Relaxed crystal structures

GeSb2Te (P63mc), relaxed in r2SCAN+rVV10:
{"group": "P6_3mc", "cell": {"a": 4.146, "c": 16.304}, "sites": [["Ge", "2b", "1/3", "2/3", 0.6216], ["Sb", "2a", 0, 0, 0.2491], ["Sb", "2b", "1/3", "2/3", 0.3471], ["Te", "2b", "1/3", "2/3", 0.0345]]}

Ge3Sb4Te3 (R3m), relaxed in r2SCAN+rVV10:
{"group": "R3m", "cell": {"a": 4.194, "c": 57.181}, "sites": [["Ge", "3a", 0, 0, 0], ["Sb", "3a", 0, 0, 0.7023], ["Sb", "3a", 0, 0, 0.3965], ["Te", "3a", 0, 0, 0.1104], ["Ge", "3a", 0, 0, 0.8016], ["Sb", "3a", 0, 0, 0.5041], ["Sb", "3a", 0, 0, 0.1983], ["Te", "3a", 0, 0, 0.9126], ["Ge", "3a", 0, 0, 0.6039], ["Te", "3a", 0, 0, 0.3087]]}

GeSbTe (P3m1), relaxed in HSEsol:
{"group": "P3m1", "cell": {"a": 4.169, "c": 11.034}, "sites": [["Ge", "1a", 0, 0, 0], ["Sb", "1b", "1/3", "2/3", 0.1821], ["Sb", "1c", "2/3", "1/3", 0.3229], ["Te", "1a", 0, 0, 0.5535], ["Ge", "1b", "1/3", "2/3", 0.6803], ["Te", "1c", "2/3", "1/3", 0.8738]]}

GeSbTe (P-3m1), relaxed in r2SCAN+rVV10:
{"group": "P-3m1", "cell": {"a": 4.168, "c": 35.382}, "sites": [["Ge", "2c", 0, 0, 0.0348], ["Ge", "2d", "1/3", "2/3", 0.0561], ["Ge", "2d", "1/3", "2/3", 0.1254], ["Sb", "2d", "1/3", "2/3", 0.8409], ["Te", "2c", 0, 0, 0.2434], ["Sb", "2d", "1/3", "2/3", 0.2927], ["Te", "2d", "1/3", "2/3", 0.65], ["Sb", "2c", 0, 0, 0.4072], ["Te", "2d", "1/3", "2/3", 0.4565]]}

GeSbTe (P-3m1), relaxed in r2SCAN+rVV10:
{"group": "P-3m1", "cell": {"a": 4.093, "c": 12.337}, "sites": [["Ge", "2d", "1/3", "2/3", 0.0728], ["Te", "2c", 0, 0, 0.1901], ["Sb", "2d", "1/3", "2/3", 0.5649]]}
